Relaxed structures from a DFT study of cyclo[C(CHCH3)CHCHCHCH] adsorbed on Si-terminated IrSi(011) (axes b < a < c)

They can include metastable forms and reference structures, such as a clean host or a free molecule. Learned potentials proposed many of the starting structures, and made any amorphous part.

A slab (C7H8Ir48Si48), relaxed in rev-vdW-DF2 with the first 48 atoms held:
111
Lattice="13.176 0 0 -5.5698 11.9409 0 0 0 25" pbc="T T F"
Si 6.923 2.416 6
Si -0.296 2.818 6
Si 2.237 5.401 6
Si 8.194 5.803 6
Si -2.449 8.386 6
Si 3.507 8.788 6
Si 6.04 11.371 6
Si -1.179 11.774 6
Ir 0.398 0.6 6.788
Ir 4.62 2.107 6.788
Ir 8.888 3.585 6.788
Ir -0.066 5.092 6.788
Ir 4.201 6.571 6.788
Ir 8.423 8.078 6.788
Ir -0.485 9.556 6.788
Ir 3.737 11.063 6.788
Ir 6.696 0.194 7.05
Ir 10.963 1.672 7.05
Ir 2.009 3.179 7.05
Ir 6.277 4.657 7.05
Ir -2.677 6.164 7.05
Ir 1.59 7.643 7.05
Ir 5.812 9.15 7.05
Ir -3.096 10.628 7.05
Si 2.703 0.961 7.837
Si 8.66 1.364 7.837
Si 11.193 3.947 7.837
Si 3.973 4.349 7.837
Si 6.506 6.932 7.837
Si -0.713 7.334 7.837
Si 1.82 9.917 7.837
Si 7.777 10.319 7.837
Si 12.434 0.724 8.916
Si 5.215 1.126 8.916
Si 7.747 3.709 8.916
Si 0.528 4.111 8.916
Si 3.061 6.694 8.916
Si 9.018 7.096 8.916
Si -1.625 9.68 8.916
Si 4.331 10.082 8.916
Ir 10.131 0.415 9.704
Ir 1.222 1.894 9.704
Ir 5.444 3.401 9.704
Ir 9.712 4.879 9.704
Ir 0.758 6.386 9.704
Ir 5.025 7.864 9.704
Ir -3.929 9.371 9.704
Ir 0.339 10.849 9.704
Ir -1.368 2.972 9.894
Ir 2.826 4.491 9.905
Ir 7.115 5.957 9.879
Ir -1.855 7.464 9.92
Ir 2.427 8.942 9.9
Ir 6.636 10.451 9.911
Ir 3.333 0.036 9.983
Ir 7.516 1.485 9.956
Si 3.475 2.327 10.73
Si 9.526 2.647 10.68
Si -1.177 5.244 10.736
Si 4.805 5.647 10.703
Si 7.307 8.23 10.734
Si 0.136 8.599 10.702
Si -4.564 11.604 10.722
Si 2.656 11.207 10.751
Si 6.038 2.428 11.834
Si -0.813 10.953 11.842
Si 0.108 2.091 11.88
Si 8.587 5.083 11.859
Si 1.437 5.367 11.888
Si 3.896 8.047 11.888
Si -3.267 8.385 11.887
Si 5.197 11.415 11.917
Ir 6.275 4.792 12.436
Ir 10.94 1.805 12.501
Ir 1.592 7.711 12.51
Ir 6.758 0.206 12.625
Ir 2.196 3.183 12.634
Ir -2.552 6.174 12.597
Ir 5.928 9.186 12.573
Ir -3.134 10.709 12.553
Ir 4.162 1.145 12.725
Ir 8.291 2.791 12.651
Ir -0.514 4.253 12.78
Ir 3.675 5.774 12.77
Ir 7.961 7.25 12.789
Ir -1.014 8.751 12.772
Ir 3.295 10.259 12.801
Ir 7.451 11.781 12.768
Si 0.998 9.865 13.324
Si 1.814 0.986 13.424
Si 10.288 3.936 13.38
Si -0.284 6.518 13.403
Si 5.636 6.939 13.401
Si 8.175 9.532 13.402
Si 4.456 3.579 13.548
Si 9.092 0.633 13.618
C 6.2 0.556 14.768
C 4.898 1.283 14.769
C 5.196 2.725 15.165
H 4.093 0.792 15.329
C 7.228 1.492 15.268
H 0.601 11.522 15.278
C 6.671 2.744 15.408
C 8.624 0.99 15.481
H 7.207 3.638 15.73
H 9.635 2.9 15.786
H 8.565 0.003 15.976
H 4.614 3.091 16.03
H 10.564 1.493 16.329
C 9.549 1.91 16.264
H 9.169 2.071 17.286

A slab (C7H8Ir48Si48), relaxed in rev-vdW-DF2 with the first 48 atoms held:
111
Lattice="13.176 0 0 -5.5698 11.9409 0 0 0 25" pbc="T T F"
Si 6.923 2.416 6
Si -0.296 2.818 6
Si 2.237 5.401 6
Si 8.194 5.803 6
Si -2.449 8.386 6
Si 3.507 8.788 6
Si 6.04 11.371 6
Si -1.179 11.774 6
Ir 0.398 0.6 6.788
Ir 4.62 2.107 6.788
Ir 8.888 3.585 6.788
Ir -0.066 5.092 6.788
Ir 4.201 6.571 6.788
Ir 8.423 8.078 6.788
Ir -0.485 9.556 6.788
Ir 3.737 11.063 6.788
Ir 6.696 0.194 7.05
Ir 10.963 1.672 7.05
Ir 2.009 3.179 7.05
Ir 6.277 4.657 7.05
Ir -2.677 6.164 7.05
Ir 1.59 7.643 7.05
Ir 5.812 9.15 7.05
Ir -3.096 10.628 7.05
Si 2.703 0.961 7.837
Si 8.66 1.364 7.837
Si 11.193 3.947 7.837
Si 3.973 4.349 7.837
Si 6.506 6.932 7.837
Si -0.713 7.334 7.837
Si 1.82 9.917 7.837
Si 7.777 10.319 7.837
Si 12.434 0.724 8.916
Si 5.215 1.126 8.916
Si 7.747 3.709 8.916
Si 0.528 4.111 8.916
Si 3.061 6.694 8.916
Si 9.018 7.096 8.916
Si -1.625 9.68 8.916
Si 4.331 10.082 8.916
Ir 10.131 0.415 9.704
Ir 1.222 1.894 9.704
Ir 5.444 3.401 9.704
Ir 9.712 4.879 9.704
Ir 0.758 6.386 9.704
Ir 5.025 7.864 9.704
Ir -3.929 9.371 9.704
Ir 0.339 10.849 9.704
Ir -1.369 2.967 9.905
Ir 2.834 4.488 9.901
Ir -1.854 7.474 9.879
Ir 2.421 8.939 9.911
Ir 6.633 10.464 9.893
Ir -2.266 11.923 9.92
Ir 7.554 1.543 9.983
Ir 7.101 5.948 9.956
Si 3.492 2.265 10.702
Si 9.571 2.64 10.729
Si -1.158 5.25 10.703
Si 4.789 5.653 10.749
Si 7.304 8.259 10.685
Si 0.125 8.608 10.734
Si 2.631 11.217 10.722
Si -4.565 11.598 10.737
Si 6.026 2.399 11.842
Si 8.58 5.006 11.834
Si 0.013 2.077 11.888
Si 1.401 5.44 11.887
Si 3.905 8.045 11.916
Si -3.27 8.438 11.859
Si -0.834 11.031 11.887
Si 5.212 11.431 11.879
Ir -2.553 6.22 12.437
Ir 2.071 3.209 12.508
Ir 5.945 9.188 12.506
Ir 6.786 0.194 12.553
Ir 10.89 1.842 12.632
Ir 6.26 4.716 12.622
Ir 1.576 7.763 12.574
Ir -3.141 10.744 12.597
Ir 8.211 2.764 12.726
Ir 7.958 7.201 12.658
Ir 4.114 1.286 12.772
Ir -0.563 4.278 12.768
Ir 3.659 5.829 12.798
Ir -1.04 8.786 12.788
Ir 3.283 10.24 12.768
Ir 7.434 11.78 12.782
Si 4.274 3.581 13.324
Si 9.059 0.569 13.424
Si 1.783 1.006 13.402
Si -0.338 6.549 13.401
Si 8.152 9.494 13.394
Si 0.938 9.946 13.402
Si 10.295 4.057 13.545
Si 5.657 7.016 13.61
C 8.031 3.489 14.771
C 6.821 4.361 14.766
C 9.212 4.369 15.161
C 7.238 5.696 15.249
H 7.925 2.553 15.332
H 5.953 3.918 15.273
C 8.608 5.716 15.39
C 6.21 6.771 15.455
H 9.189 6.586 15.701
H 6.695 7.708 15.772
H 9.79 4.002 16.029
H 4.501 5.533 16.054
C 5.092 6.384 16.427
H 4.395 7.225 16.557
H 5.496 6.113 17.417

A slab (C7H8Ir48Si48), relaxed in rev-vdW-DF2 with the first 48 atoms held:
111
Lattice="13.176 0 0 -5.5698 11.9409 0 0 0 25" pbc="T T F"
Si 6.923 2.416 6
Si -0.296 2.818 6
Si 2.237 5.401 6
Si 8.194 5.803 6
Si -2.449 8.386 6
Si 3.507 8.788 6
Si 6.04 11.371 6
Si -1.179 11.774 6
Ir 0.398 0.6 6.788
Ir 4.62 2.107 6.788
Ir 8.888 3.585 6.788
Ir -0.066 5.092 6.788
Ir 4.201 6.571 6.788
Ir 8.423 8.078 6.788
Ir -0.485 9.556 6.788
Ir 3.737 11.063 6.788
Ir 6.696 0.194 7.05
Ir 10.963 1.672 7.05
Ir 2.009 3.179 7.05
Ir 6.277 4.657 7.05
Ir -2.677 6.164 7.05
Ir 1.59 7.643 7.05
Ir 5.812 9.15 7.05
Ir -3.096 10.628 7.05
Si 2.703 0.961 7.837
Si 8.66 1.364 7.837
Si 11.193 3.947 7.837
Si 3.973 4.349 7.837
Si 6.506 6.932 7.837
Si -0.713 7.334 7.837
Si 1.82 9.917 7.837
Si 7.777 10.319 7.837
Si 12.434 0.724 8.916
Si 5.215 1.126 8.916
Si 7.747 3.709 8.916
Si 0.528 4.111 8.916
Si 3.061 6.694 8.916
Si 9.018 7.096 8.916
Si -1.625 9.68 8.916
Si 4.331 10.082 8.916
Ir 10.131 0.415 9.704
Ir 1.222 1.894 9.704
Ir 5.444 3.401 9.704
Ir 9.712 4.879 9.704
Ir 0.758 6.386 9.704
Ir 5.025 7.864 9.704
Ir -3.929 9.371 9.704
Ir 0.339 10.849 9.704
Ir 7.523 1.504 9.908
Ir -1.371 2.977 9.907
Ir 2.837 4.492 9.894
Ir 7.11 5.957 9.906
Ir -1.85 7.48 9.905
Ir 2.428 8.947 9.914
Ir 6.639 10.462 9.911
Ir -2.26 11.927 9.902
Si 3.503 2.274 10.721
Si 9.503 2.652 10.731
Si -1.171 5.259 10.724
Si 4.813 5.636 10.749
Si 7.313 8.249 10.73
Si 0.132 8.619 10.738
Si 2.63 11.227 10.739
Si -4.554 11.605 10.764
Si 0.142 2.087 11.914
Si 6.136 2.499 11.886
Si 8.585 5.107 11.873
Si 1.458 5.485 11.876
Si 3.915 8.107 11.892
Si -3.282 8.495 11.92
Si -0.785 11.084 11.869
Si 5.258 11.43 11.883
Ir 10.972 1.844 12.544
Ir 2.168 3.271 12.531
Ir -2.527 6.249 12.548
Ir 6.84 0.279 12.575
Ir 6.279 4.826 12.594
Ir 1.598 7.82 12.593
Ir 5.973 9.215 12.564
Ir -3.089 10.827 12.564
Ir 7.995 7.283 12.739
Ir 4.186 1.321 12.759
Ir 8.372 2.877 12.8
Ir -0.485 4.309 12.775
Ir 3.685 5.87 12.811
Ir -1.019 8.847 12.793
Ir 3.312 10.298 12.802
Ir 7.478 11.799 12.798
Si 9.098 0.641 13.399
Si 4.39 3.604 13.403
Si 10.359 4.04 13.39
Si -0.283 6.598 13.392
Si 5.672 7.028 13.428
Si 0.967 10.008 13.408
Si 1.9 1.058 13.604
Si 8.223 9.55 13.634
H -0.52 1.994 15.283
C 0.117 1.126 15.444
H -2.592 9.034 15.533
H 6.284 11.386 15.516
C 1.579 1.169 15.57
C 8.443 9.46 15.569
C 7.314 11.743 15.559
H 9.563 7.602 15.734
C -4.707 10.917 15.838
H 7.509 9 15.939
C -3.595 11.735 15.911
H 2.083 2.055 15.963
C -3.513 8.661 16.013
H -2.563 11.411 16.033
H -3.377 8.725 17.105

A slab (C7H8Ir48Si48), relaxed in rev-vdW-DF2 with the first 48 atoms held:
111
Lattice="13.176 0 0 -5.5698 11.9409 0 0 0 25" pbc="T T F"
Si 6.923 2.416 6
Si -0.296 2.818 6
Si 2.237 5.401 6
Si 8.194 5.803 6
Si -2.449 8.386 6
Si 3.507 8.788 6
Si 6.04 11.371 6
Si -1.179 11.774 6
Ir 0.398 0.6 6.788
Ir 4.62 2.107 6.788
Ir 8.888 3.585 6.788
Ir -0.066 5.092 6.788
Ir 4.201 6.571 6.788
Ir 8.423 8.078 6.788
Ir -0.485 9.556 6.788
Ir 3.737 11.063 6.788
Ir 6.696 0.194 7.05
Ir 10.963 1.672 7.05
Ir 2.009 3.179 7.05
Ir 6.277 4.657 7.05
Ir -2.677 6.164 7.05
Ir 1.59 7.643 7.05
Ir 5.812 9.15 7.05
Ir -3.096 10.628 7.05
Si 2.703 0.961 7.837
Si 8.66 1.364 7.837
Si 11.193 3.947 7.837
Si 3.973 4.349 7.837
Si 6.506 6.932 7.837
Si -0.713 7.334 7.837
Si 1.82 9.917 7.837
Si 7.777 10.319 7.837
Si 12.434 0.724 8.916
Si 5.215 1.126 8.916
Si 7.747 3.709 8.916
Si 0.528 4.111 8.916
Si 3.061 6.694 8.916
Si 9.018 7.096 8.916
Si -1.625 9.68 8.916
Si 4.331 10.082 8.916
Ir 10.131 0.415 9.704
Ir 1.222 1.894 9.704
Ir 5.444 3.401 9.704
Ir 9.712 4.879 9.704
Ir 0.758 6.386 9.704
Ir 5.025 7.864 9.704
Ir -3.929 9.371 9.704
Ir 0.339 10.849 9.704
Ir 7.524 1.505 9.914
Ir -1.376 2.975 9.908
Ir 2.834 4.484 9.906
Ir 7.116 5.961 9.91
Ir -1.851 7.479 9.907
Ir 2.433 8.949 9.905
Ir 6.637 10.457 9.902
Ir -2.256 11.933 9.894
Si 3.515 2.267 10.749
Si 9.504 2.652 10.739
Si -1.172 5.256 10.732
Si 4.827 5.637 10.73
Si 0.133 8.625 10.724
Si 2.627 11.226 10.738
Si -4.548 11.599 10.72
Si 7.314 8.241 10.763
Si 0.113 2.142 11.886
Si 6.134 2.498 11.892
Si 8.578 5.121 11.883
Si 1.441 5.462 11.874
Si 3.958 8.08 11.92
Si -3.296 8.475 11.915
Si -0.773 11.104 11.876
Si 5.248 11.438 11.869
Ir -2.526 6.247 12.546
Ir 1.604 7.816 12.548
Ir -3.08 10.812 12.531
Ir 6.853 0.277 12.593
Ir 10.979 1.84 12.576
Ir 2.161 3.254 12.594
Ir 6.269 4.832 12.564
Ir 5.99 9.242 12.563
Ir 3.663 5.848 12.74
Ir 4.205 1.344 12.811
Ir 8.374 2.878 12.802
Ir -0.49 4.327 12.8
Ir 7.974 7.29 12.796
Ir -1.017 8.846 12.776
Ir 3.321 10.281 12.793
Ir 7.476 11.816 12.757
Si 9.103 0.63 13.408
Si 1.852 1.025 13.403
Si 4.413 3.635 13.428
Si 10.353 4.04 13.4
Si -0.276 6.619 13.39
Si 0.972 9.996 13.392
Si 5.622 7.012 13.635
Si 8.203 9.634 13.604
H -3.102 7.864 15.308
H 8.108 6.051 15.538
C 9.016 8.07 15.464
H 4.14 8.928 15.524
C 7.993 7.135 15.577
C 5.447 7.178 15.569
C 8.429 9.409 15.573
H 3.287 7.389 15.731
C 6.751 7.828 15.84
H 5.432 6.139 15.943
C 7.015 9.184 15.904
C 4.199 7.938 16.008
H 6.28 9.979 16.016
H -4.164 10.25 15.961
H 4.198 8.092 17.099

A slab (C7H8Ir48Si48), relaxed in rev-vdW-DF2 with the first 48 atoms held:
111
Lattice="13.176 0 0 -5.5698 11.9409 0 0 0 25" pbc="T T F"
Si 6.923 2.416 6
Si -0.296 2.818 6
Si 2.237 5.401 6
Si 8.194 5.803 6
Si -2.449 8.386 6
Si 3.507 8.788 6
Si 6.04 11.371 6
Si -1.179 11.774 6
Ir 0.398 0.6 6.788
Ir 4.62 2.107 6.788
Ir 8.888 3.585 6.788
Ir -0.066 5.092 6.788
Ir 4.201 6.571 6.788
Ir 8.423 8.078 6.788
Ir -0.485 9.556 6.788
Ir 3.737 11.063 6.788
Ir 6.696 0.194 7.05
Ir 10.963 1.672 7.05
Ir 2.009 3.179 7.05
Ir 6.277 4.657 7.05
Ir -2.677 6.164 7.05
Ir 1.59 7.643 7.05
Ir 5.812 9.15 7.05
Ir -3.096 10.628 7.05
Si 2.703 0.961 7.837
Si 8.66 1.364 7.837
Si 11.193 3.947 7.837
Si 3.973 4.349 7.837
Si 6.506 6.932 7.837
Si -0.713 7.334 7.837
Si 1.82 9.917 7.837
Si 7.777 10.319 7.837
Si 12.434 0.724 8.916
Si 5.215 1.126 8.916
Si 7.747 3.709 8.916
Si 0.528 4.111 8.916
Si 3.061 6.694 8.916
Si 9.018 7.096 8.916
Si -1.625 9.68 8.916
Si 4.331 10.082 8.916
Ir 10.131 0.415 9.704
Ir 1.222 1.894 9.704
Ir 5.444 3.401 9.704
Ir 9.712 4.879 9.704
Ir 0.758 6.386 9.704
Ir 5.025 7.864 9.704
Ir -3.929 9.371 9.704
Ir 0.339 10.849 9.704
Ir 7.521 1.519 9.908
Ir -1.376 2.975 9.915
Ir 2.844 4.496 9.907
Ir -1.849 7.476 9.91
Ir 2.429 8.946 9.913
Ir 6.638 10.471 9.882
Ir -2.264 11.927 9.906
Ir 7.107 5.951 9.995
Si 3.513 2.28 10.719
Si 9.515 2.649 10.732
Si -1.175 5.261 10.74
Si 7.304 8.271 10.698
Si 0.132 8.62 10.742
Si 2.626 11.236 10.72
Si 4.843 5.609 10.798
Si -4.56 11.606 10.755
Si 0.091 2.135 11.888
Si 6.09 2.581 11.91
Si 8.587 5.128 11.884
Si 1.453 5.482 11.875
Si 3.934 8.086 11.905
Si -3.242 8.477 11.892
Si -0.789 11.09 11.877
Si 5.252 11.487 11.869
Ir 6.832 0.304 12.545
Ir 2.139 3.256 12.532
Ir 5.959 9.281 12.484
Ir 10.977 1.854 12.616
Ir -2.535 6.262 12.581
Ir 1.617 7.815 12.579
Ir -3.088 10.806 12.599
Ir 4.185 1.344 12.746
Ir 7.96 7.327 12.721
Ir 8.384 2.873 12.776
Ir -0.494 4.34 12.8
Ir 6.352 4.839 12.838
Ir 3.689 5.842 12.782
Ir -0.995 8.853 12.808
Ir 3.306 10.299 12.773
Ir 7.484 11.842 12.82
Si 9.087 0.63 13.401
Si 1.862 1.065 13.417
Si 10.352 4.047 13.411
Si -0.271 6.618 13.406
Si 8.187 9.582 13.406
Si 0.983 10.027 13.39
Si 4.294 3.605 13.61
Si 5.623 7.14 13.614
H 6.899 2.834 14.976
C 6.254 3.706 15.086
C 6.67 5.046 15.22
H 7.709 5.379 15.235
C 4.829 3.607 15.498
C 5.509 7.276 15.553
H 3.361 7.616 15.678
C 5.549 5.813 15.771
H 4.34 9.089 15.797
H 6.454 7.76 15.862
H 4.493 2.7 16.011
C 4.495 4.957 15.985
C 4.298 8.028 16.086
H 3.493 5.252 16.295
H 4.249 7.972 17.186
